Relaxed structures from a DFT study of Hf(OMe)4 adsorbed on Si(100)-(2×1), with one OH and one H on each dimer, and every OH on the same side of the row

They can include metastable forms and reference structures, such as a clean host or a free molecule. Learned potentials proposed many of the starting structures, and made any amorphous part.

A slab (C4H36HfO8Si56), relaxed in r2SCAN+rVV10 with the first 32 atoms held:
105
Lattice="10.8715 0 0 0 10.8715 0 0 0 35" pbc="T T F"
H 0.806 0.806 5.006
H 6.239 0.804 5
H 1.912 1.912 5.006
H 7.35 1.914 5
H 3.524 3.524 5.006
H 8.957 3.522 5
H 4.63 4.63 5.006
H 10.068 4.632 5
H 0.804 6.239 5
H 6.242 6.242 5.006
H 7.348 7.348 5.006
H 1.914 7.35 5
H 3.522 8.957 5
H 8.959 8.959 5.006
H 4.632 10.068 5
H 10.066 10.066 5.006
Si 0 0 5.928
Si 5.436 0 5.928
Si 2.718 2.718 5.928
Si 8.154 2.718 5.928
Si 0 5.436 5.928
Si 5.436 5.436 5.928
Si 2.718 8.154 5.928
Si 8.154 8.154 5.928
Si 4.077 1.359 7.287
Si 9.513 1.359 7.287
Si 1.359 4.077 7.287
Si 6.795 4.077 7.287
Si 4.077 6.795 7.287
Si 9.513 6.795 7.287
Si 1.359 9.513 7.287
Si 6.795 9.513 7.287
Si 8.132 0.021 8.639
Si 5.448 2.702 8.648
Si 10.85 2.744 8.647
Si 8.181 5.413 8.639
Si 2.695 5.458 8.646
Si 0.029 8.122 8.644
Si 5.41 8.178 8.645
Si 2.738 10.855 8.642
Si 1.369 1.371 9.927
Si 4.064 4.08 9.94
Si 6.795 6.787 9.911
Si 9.516 9.507 9.908
Si 6.792 1.359 10.067
Si 9.524 4.093 10.084
Si 1.363 6.786 10.093
Si 4.061 9.511 10.078
Si 5.446 5.433 11.242
Si 8.167 8.134 11.221
Si 0.022 10.851 11.218
Si 2.706 2.729 11.281
Si 8.158 2.721 11.449
Si 5.426 0 11.457
Si 0.017 5.432 11.514
Si 2.718 8.145 11.494
Si 9.616 1.306 12.66
Si 4.012 1.422 12.731
Si 6.736 4.137 12.715
Si 4.167 6.724 12.735
Si 9.447 6.875 12.739
Si 6.839 9.411 12.673
Si 1.282 9.577 12.742
Si 1.421 3.999 12.816
Si 8.625 10.4 13.811
Si 2.225 0.49 13.944
Si 4.949 3.214 13.94
Si 7.663 5.923 13.929
Si 0.486 2.176 14.011
Si 3.245 4.948 13.987
Si 5.959 7.639 13.979
Si 10.332 8.692 13.968
H 2.622 0.102 15.33
O 8.061 0.091 15.328
H 7.399 0.796 15.308
H 5.353 2.826 15.331
H 8.037 5.521 15.317
H 10.664 8.355 15.385
O 0.007 2.513 15.546
O 2.846 5.42 15.527
O 5.533 8.03 15.526
H 3.409 6.106 15.901
H 10.581 1.731 16.068
H 6.283 8.364 16.073
O 10.268 0.262 17.017
O 7.772 8.719 16.992
H 8.938 7.015 17.197
H 1.129 10.028 17.272
H 1.285 0.9 17.544
H 7.205 6.796 17.485
Hf 8.423 10.543 17.512
O 7.069 1.067 17.567
C 8.047 7.481 17.628
C 0.627 0.038 17.683
H 5.228 1.82 18.078
H 6.57 2.976 18.143
C 6.285 1.937 18.336
H 8.207 7.615 18.703
H 0.474 10.758 18.757
H 6.403 1.739 19.408
O 8.75 10.191 19.362
C 8.952 9.966 20.722
H 10.009 9.766 20.928
H 8.369 9.104 21.062
H 8.648 10.838 21.308

A slab (C4H36HfO8Si56), relaxed in r2SCAN+rVV10 with the first 32 atoms held:
105
Lattice="10.8715 0 0 0 10.8715 0 0 0 35" pbc="T T F"
H 0.806 0.806 5.006
H 6.239 0.804 5
H 1.912 1.912 5.006
H 7.35 1.914 5
H 3.524 3.524 5.006
H 8.957 3.522 5
H 4.63 4.63 5.006
H 10.068 4.632 5
H 0.804 6.239 5
H 6.242 6.242 5.006
H 7.348 7.348 5.006
H 1.914 7.35 5
H 3.522 8.957 5
H 8.959 8.959 5.006
H 4.632 10.068 5
H 10.066 10.066 5.006
Si 0 0 5.928
Si 5.436 0 5.928
Si 2.718 2.718 5.928
Si 8.154 2.718 5.928
Si 0 5.436 5.928
Si 5.436 5.436 5.928
Si 2.718 8.154 5.928
Si 8.154 8.154 5.928
Si 4.077 1.359 7.287
Si 9.513 1.359 7.287
Si 1.359 4.077 7.287
Si 6.795 4.077 7.287
Si 4.077 6.795 7.287
Si 9.513 6.795 7.287
Si 1.359 9.513 7.287
Si 6.795 9.513 7.287
Si 8.131 0.022 8.646
Si 5.464 2.686 8.644
Si 10.846 2.742 8.645
Si 8.174 5.42 8.642
Si 2.696 5.457 8.639
Si 0.012 8.138 8.648
Si 5.415 8.179 8.647
Si 2.745 10.848 8.639
Si 1.358 1.351 9.91
Si 4.08 4.071 9.908
Si 6.804 6.806 9.927
Si 9.498 9.514 9.94
Si 6.798 1.349 10.093
Si 9.496 4.075 10.078
Si 1.356 6.794 10.067
Si 4.088 9.527 10.084
Si 2.731 2.697 11.22
Si 5.457 5.415 11.218
Si 0.01 10.867 11.241
Si 8.141 8.163 11.282
Si 2.721 8.155 11.448
Si 8.153 2.709 11.493
Si 10.861 5.435 11.457
Si 5.453 10.866 11.514
Si 9.602 1.286 12.734
Si 4.011 1.437 12.738
Si 1.402 3.972 12.672
Si 6.717 4.141 12.742
Si 4.178 6.74 12.662
Si 9.447 6.856 12.732
Si 1.3 9.57 12.713
Si 6.855 9.433 12.818
Si 3.188 4.96 13.811
Si 2.227 0.484 13.926
Si 7.659 5.925 13.946
Si 10.384 8.649 13.94
Si 0.523 2.199 13.977
Si 4.896 3.254 13.966
Si 5.919 7.609 14.014
Si 8.68 10.382 13.987
H 2.6 0.082 15.314
O 2.62 5.517 15.329
H 8.054 5.535 15.332
H 1.932 6.197 15.309
H 10.789 8.262 15.331
H 5.23 2.919 15.384
O 0.101 2.585 15.527
O 5.439 7.946 15.548
O 8.281 10.855 15.526
H 8.847 0.668 15.9
H 0.858 2.903 16.075
H 5.13 7.17 16.071
O 2.355 3.245 16.977
O 4.803 5.711 17.042
H 3.545 1.557 17.179
H 6.549 4.623 17.286
H 1.815 1.313 17.465
Hf 2.963 5.077 17.513
C 2.647 2.009 17.611
O 1.565 6.43 17.572
H 6.681 6.364 17.587
C 6.033 5.491 17.709
H 10.52 7 18.044
H 0.884 8.259 18.212
C 0.683 7.192 18.348
H 2.803 2.144 18.686
H 5.878 5.319 18.78
O 3.281 4.704 19.36
H 0.781 6.954 19.413
C 3.49 4.431 20.711
H 4.323 3.733 20.838
H 2.595 3.985 21.156
H 3.724 5.35 21.257

A slab (C4H36HfO8Si56), relaxed in r2SCAN+rVV10 with the first 32 atoms held:
105
Lattice="10.8715 0 0 0 10.8715 0 0 0 35" pbc="T T F"
H 0.806 0.806 5.006
H 6.239 0.804 5
H 1.912 1.912 5.006
H 7.35 1.914 5
H 3.524 3.524 5.006
H 8.957 3.522 5
H 4.63 4.63 5.006
H 10.068 4.632 5
H 0.804 6.239 5
H 6.242 6.242 5.006
H 7.348 7.348 5.006
H 1.914 7.35 5
H 3.522 8.957 5
H 8.959 8.959 5.006
H 4.632 10.068 5
H 10.066 10.066 5.006
Si 0 0 5.928
Si 5.436 0 5.928
Si 2.718 2.718 5.928
Si 8.154 2.718 5.928
Si 0 5.436 5.928
Si 5.436 5.436 5.928
Si 2.718 8.154 5.928
Si 8.154 8.154 5.928
Si 4.077 1.359 7.287
Si 9.513 1.359 7.287
Si 1.359 4.077 7.287
Si 6.795 4.077 7.287
Si 4.077 6.795 7.287
Si 9.513 6.795 7.287
Si 1.359 9.513 7.287
Si 6.795 9.513 7.287
Si 8.129 0.02 8.643
Si 5.449 2.691 8.643
Si 10.855 2.743 8.644
Si 8.185 5.42 8.644
Si 2.69 5.456 8.645
Si 0.015 8.125 8.645
Si 5.414 8.181 8.64
Si 2.743 10.858 8.646
Si 1.37 1.374 9.93
Si 4.056 4.061 9.924
Si 6.807 6.811 9.915
Si 9.5 9.501 9.922
Si 6.789 1.354 10.076
Si 9.533 4.09 10.081
Si 1.347 6.784 10.084
Si 4.079 9.517 10.077
Si 5.459 5.413 11.187
Si 0.023 10.846 11.205
Si 2.708 2.726 11.299
Si 8.145 8.16 11.278
Si 8.171 2.717 11.439
Si 0.014 5.43 11.525
Si 2.708 8.152 11.454
Si 5.436 10.867 11.489
Si 9.601 1.275 12.644
Si 4.153 6.701 12.636
Si 6.745 4.14 12.676
Si 1.295 9.579 12.718
Si 4.011 1.413 12.751
Si 1.418 3.998 12.84
Si 9.443 6.872 12.757
Si 6.847 9.454 12.784
Si 4.998 3.197 13.921
Si 3.316 4.919 13.926
Si 7.624 5.934 13.921
Si 5.888 7.607 13.919
Si 10.356 8.697 13.938
Si 8.664 10.424 13.941
Si 2.211 0.487 13.956
Si 0.449 2.148 13.992
H 10.263 5.032 15.218
H 2.56 0.063 15.343
H 5.462 2.887 15.299
H 7.912 5.555 15.337
O 5.207 7.815 15.435
H 10.722 8.389 15.352
O 8.276 0.069 15.471
O 10.662 2.358 15.487
O 3.089 5.456 15.527
H 0.677 6.216 15.533
H 8.852 0.771 15.801
H 3.685 6.176 15.811
H 0.159 3.092 16.049
C 0.003 5.492 16.003
H 5.759 8.176 16.135
H 4.644 1.19 16.588
O 0.719 4.497 16.693
H 10.201 6.031 16.677
O 3.397 2.789 16.921
C 4.013 1.613 17.376
Hf 2.53 4.412 17.533
H 3.262 0.866 17.651
O 3.665 5.958 17.989
H 4.646 1.81 18.249
H 5.333 6.427 19.101
C 4.241 6.52 19.135
H 3.994 7.585 19.201
O 2.032 3.939 19.319
H 3.886 6.029 20.049
H 0.333 3.544 20.4
C 1.418 3.623 20.527
H 1.79 2.666 20.907
H 1.621 4.393 21.279

A slab (C4H36HfO8Si56), relaxed in r2SCAN+rVV10 with the first 32 atoms held:
105
Lattice="10.8715 0 0 0 10.8715 0 0 0 35" pbc="T T F"
H 0.806 0.806 5.006
H 6.239 0.804 5
H 1.912 1.912 5.006
H 7.35 1.914 5
H 3.524 3.524 5.006
H 8.957 3.522 5
H 4.63 4.63 5.006
H 10.068 4.632 5
H 0.804 6.239 5
H 6.242 6.242 5.006
H 7.348 7.348 5.006
H 1.914 7.35 5
H 3.522 8.957 5
H 8.959 8.959 5.006
H 4.632 10.068 5
H 10.066 10.066 5.006
Si 0 0 5.928
Si 5.436 0 5.928
Si 2.718 2.718 5.928
Si 8.154 2.718 5.928
Si 0 5.436 5.928
Si 5.436 5.436 5.928
Si 2.718 8.154 5.928
Si 8.154 8.154 5.928
Si 4.077 1.359 7.287
Si 9.513 1.359 7.287
Si 1.359 4.077 7.287
Si 6.795 4.077 7.287
Si 4.077 6.795 7.287
Si 9.513 6.795 7.287
Si 1.359 9.513 7.287
Si 6.795 9.513 7.287
Si 8.131 0.022 8.645
Si 5.463 2.689 8.645
Si 10.844 2.747 8.639
Si 8.176 5.416 8.649
Si 2.693 5.46 8.641
Si 0.015 8.133 8.645
Si 5.417 8.176 8.643
Si 2.74 10.853 8.644
Si 1.35 1.367 9.911
Si 4.074 4.072 9.911
Si 6.803 6.807 9.93
Si 9.501 9.508 9.93
Si 6.801 1.354 10.089
Si 9.513 4.077 10.087
Si 1.353 6.794 10.075
Si 4.085 9.516 10.074
Si 2.716 2.713 11.231
Si 5.45 5.419 11.221
Si 0.012 10.86 11.225
Si 8.154 8.157 11.278
Si 8.186 2.689 11.492
Si 10.867 5.441 11.483
Si 2.723 8.153 11.456
Si 5.452 10.854 11.488
Si 9.602 1.218 12.747
Si 4.008 1.42 12.7
Si 1.422 4.002 12.72
Si 6.741 4.138 12.713
Si 4.153 6.716 12.684
Si 1.302 9.585 12.7
Si 9.461 6.881 12.754
Si 6.871 9.44 12.784
Si 2.221 0.506 13.92
Si 0.498 2.207 13.941
Si 4.907 3.231 13.891
Si 3.213 4.948 13.918
Si 7.641 5.94 13.932
Si 10.383 8.71 13.927
Si 5.895 7.636 13.972
Si 8.535 10.435 14.149
H 7.428 1.806 14.403
O 7.569 1.013 14.934
H 0.057 8.259 15.248
H 2.592 0.131 15.32
H 5.24 2.835 15.289
H 8 5.541 15.331
O 10.868 2.615 15.481
O 2.772 5.364 15.474
O 5.351 7.927 15.512
H 8.512 7.906 15.749
H 0.536 3.281 15.919
H 3.297 6.077 15.854
H 5.516 8.792 15.941
O 8.264 9.97 15.867
C 8.488 8.704 16.492
Hf 7.093 0.61 16.945
H 6.507 4.336 16.902
H 9.431 8.718 17.037
O 5.551 10.273 16.983
H 3.625 9.567 17.122
H 7.66 8.513 17.177
O 6.395 2.336 17.368
H 3.855 0.356 17.699
C 6.078 3.666 17.653
H 4.992 3.805 17.651
C 4.306 10.232 17.657
O 8.194 0.26 18.474
H 6.468 3.945 18.636
H 4.438 9.856 18.676
H 10.183 10.713 18.798
C 9.261 0.062 19.347
H 9.431 0.957 19.954
H 9.051 10.097 20.02

A slab (C4H36HfO8Si56), relaxed in r2SCAN+rVV10 with the first 32 atoms held:
105
Lattice="10.8715 0 0 0 10.8715 0 0 0 35" pbc="T T F"
H 0.806 0.806 5.006
H 6.239 0.804 5
H 1.912 1.912 5.006
H 7.35 1.914 5
H 3.524 3.524 5.006
H 8.957 3.522 5
H 4.63 4.63 5.006
H 10.068 4.632 5
H 0.804 6.239 5
H 6.242 6.242 5.006
H 7.348 7.348 5.006
H 1.914 7.35 5
H 3.522 8.957 5
H 8.959 8.959 5.006
H 4.632 10.068 5
H 10.066 10.066 5.006
Si 0 0 5.928
Si 5.436 0 5.928
Si 2.718 2.718 5.928
Si 8.154 2.718 5.928
Si 0 5.436 5.928
Si 5.436 5.436 5.928
Si 2.718 8.154 5.928
Si 8.154 8.154 5.928
Si 4.077 1.359 7.287
Si 9.513 1.359 7.287
Si 1.359 4.077 7.287
Si 6.795 4.077 7.287
Si 4.077 6.795 7.287
Si 9.513 6.795 7.287
Si 1.359 9.513 7.287
Si 6.795 9.513 7.287
Si 8.127 0.024 8.643
Si 5.457 2.7 8.641
Si 10.853 2.741 8.646
Si 8.174 5.415 8.642
Si 2.696 5.455 8.646
Si 0.026 8.131 8.641
Si 5.411 8.181 8.645
Si 2.736 10.849 8.645
Si 1.362 1.359 9.929
Si 4.08 4.076 9.928
Si 6.79 6.796 9.917
Si 9.513 9.512 9.911
Si 6.788 1.363 10.078
Si 9.516 4.082 10.077
Si 1.363 6.795 10.081
Si 4.069 9.513 10.085
Si 5.436 5.442 11.246
Si 8.176 8.134 11.227
Si 10.866 10.865 11.237
Si 2.747 2.694 11.252
Si 5.424 0.007 11.478
Si 8.152 2.726 11.465
Si 0.01 5.433 11.479
Si 2.717 8.146 11.489
Si 9.568 1.293 12.716
Si 1.449 3.995 12.707
Si 6.722 4.148 12.713
Si 9.451 6.855 12.739
Si 6.865 9.433 12.675
Si 1.283 9.585 12.721
Si 4.014 1.417 12.781
Si 4.149 6.721 12.753
Si 0.514 2.198 13.913
Si 7.649 5.935 13.937
Si 5.958 7.668 13.941
Si 10.342 8.684 13.926
Si 8.618 10.37 13.92
Si 2.198 0.484 13.973
Si 4.967 3.215 13.977
Si 3.247 4.887 13.955
H 1.606 7.008 15.009
H 2.498 0.004 15.348
H 5.47 2.905 15.339
H 8.004 5.564 15.342
H 10.663 8.365 15.353
O 0.09 2.671 15.468
H 10.426 3.5 15.534
O 2.744 5.33 15.512
O 5.519 8.147 15.474
O 8.046 10.702 15.453
H 3.269 7.347 15.594
C 2.387 6.715 15.713
H 6.07 8.838 15.859
H 8.626 0.34 16.028
O 2.862 2.62 16.161
H 4.286 1.132 16.349
O 10.857 4.97 16.327
H 10.435 5.761 16.66
H 2.007 6.814 16.728
C 3.689 1.808 16.971
Hf 1.535 3.847 17.049
H 0.146 0.739 17.616
H 4.385 2.414 17.566
H 3.093 1.196 17.66
H 4.254 5.949 17.956
H 9.713 1.766 18.255
O 0.721 2.605 18.285
O 2.515 4.903 18.316
C 10.767 1.488 18.381
C 3.575 5.683 18.776
H 3.202 6.608 19.229
H 0.003 1.018 19.364
H 4.147 5.141 19.536
